Relaxed point defects in Hf3N (R-3c)

Each is one defect in a periodic cell, named by the atoms that it adds and removes. Nearby atoms may have rearranged, and its site needn't be the most stable one. Unless it was free, the lattice is the bulk crystal's, which may come from another functional.

Na in place of one Hf atom (Hf35N12Na), relaxed in r2SCAN:
48
Lattice="2.7805 8.0267 -5.1782 8.3416 1.6053 5.1782 8.3416 -1.6053 -5.1782" pbc="T T T"
Hf 9.311 6.361 -9.06
Hf 10.289 1.629 -6.469
Hf 10.115 4.751 -6.478
Hf 7.47 6.419 -6.473
Na 12.929 6.422 -6.474
N 11.168 3.283 -5.199
N 8.333 8.023 -5.174
Hf 9.2 0.027 -3.974
Hf 12.072 1.645 -3.893
Hf 6.522 1.659 -3.867
Hf 3.743 3.154 -3.883
Hf 9.302 3.153 -3.886
Hf 14.847 3.164 -3.886
Hf 6.464 4.77 -3.899
Hf 3.76 6.477 -3.88
Hf 9.311 6.485 -3.884
Hf 14.849 6.487 -3.865
Hf 6.512 7.955 -3.901
Hf 12.099 7.974 -3.891
Hf 11.965 4.8 -3.801
N 8.393 1.542 -2.576
N 13.895 1.586 -2.585
N 5.59 6.389 -2.629
N 11.107 6.445 -2.582
N 16.671 6.421 -2.596
Hf 1.822 0.058 -1.274
Hf 7.341 0.062 -1.29
Hf 12.921 0.088 -1.281
Hf 4.602 1.561 -1.296
Hf 10.208 1.579 -1.271
Hf 15.707 1.55 -1.295
Hf 7.513 3.19 -1.284
Hf 13.046 3.209 -1.309
Hf 4.646 4.845 -1.315
Hf 10.153 4.871 -1.291
Hf 15.721 4.853 -1.302
Hf 7.362 6.325 -1.31
Hf 12.946 6.369 -1.311
Hf 10.256 8.029 -1.294
N 11.152 0.032 0.041
N 8.334 4.83 -0.003
N 13.898 4.813 -0.002
N 11.106 9.617 -0.005
Hf 6.421 1.604 1.289
Hf 12.01 1.645 1.324
Hf 9.299 3.281 1.295
Hf 9.2 6.421 1.293
N 11.107 3.212 2.596

Na in place of one N atom (Hf36N11Na), relaxed in r2SCAN:
48
Lattice="2.7805 8.0267 -5.1782 8.3416 1.6053 5.1782 8.3416 -1.6053 -5.1782" pbc="T T T"
Hf 10.291 1.572 -6.462
Hf 10.165 4.75 -6.496
Hf 13.046 6.42 -6.48
Hf 7.492 6.431 -6.428
N 5.561 3.211 -5.178
N 11.133 3.252 -5.194
N 8.404 8.023 -5.172
Hf 6.594 1.627 -3.933
Hf 12.09 1.709 -3.885
Hf 3.79 3.114 -3.87
Hf 9.326 3.181 -3.902
Hf 14.842 3.191 -3.926
Hf 6.435 4.771 -3.887
Hf 11.978 4.837 -3.874
Hf 9.29 6.442 -3.918
Hf 14.795 6.502 -3.881
Hf 6.508 7.928 -3.894
Hf 12.044 7.977 -3.856
Hf 9.486 0.186 -3.73
Hf 3.777 6.159 -3.713
Hf 17.348 8.076 -3.744
N 2.823 1.622 -2.594
N 8.354 1.636 -2.582
N 13.867 1.63 -2.604
N 5.597 6.397 -2.574
N 11.109 6.39 -2.596
N 16.641 6.404 -2.584
Hf 15.687 1.868 -1.465
Hf 2.116 -0.049 -1.435
Hf 9.978 7.84 -1.448
Hf 7.419 0.05 -1.322
Hf 12.956 0.099 -1.284
Hf 4.669 1.525 -1.297
Hf 10.174 1.584 -1.261
Hf 7.486 3.19 -1.304
Hf 13.029 3.256 -1.292
Hf 4.621 4.836 -1.252
Hf 10.138 4.845 -1.276
Hf 15.674 4.912 -1.309
Hf 7.373 6.318 -1.294
Hf 12.87 6.4 -1.245
Na 0 0 0
N 11.06 0.004 -0.006
N 8.331 4.775 0.016
Hf 6.418 1.607 1.302
Hf 11.971 1.596 1.25
Hf 9.298 3.276 1.318
Hf 9.173 6.455 1.284
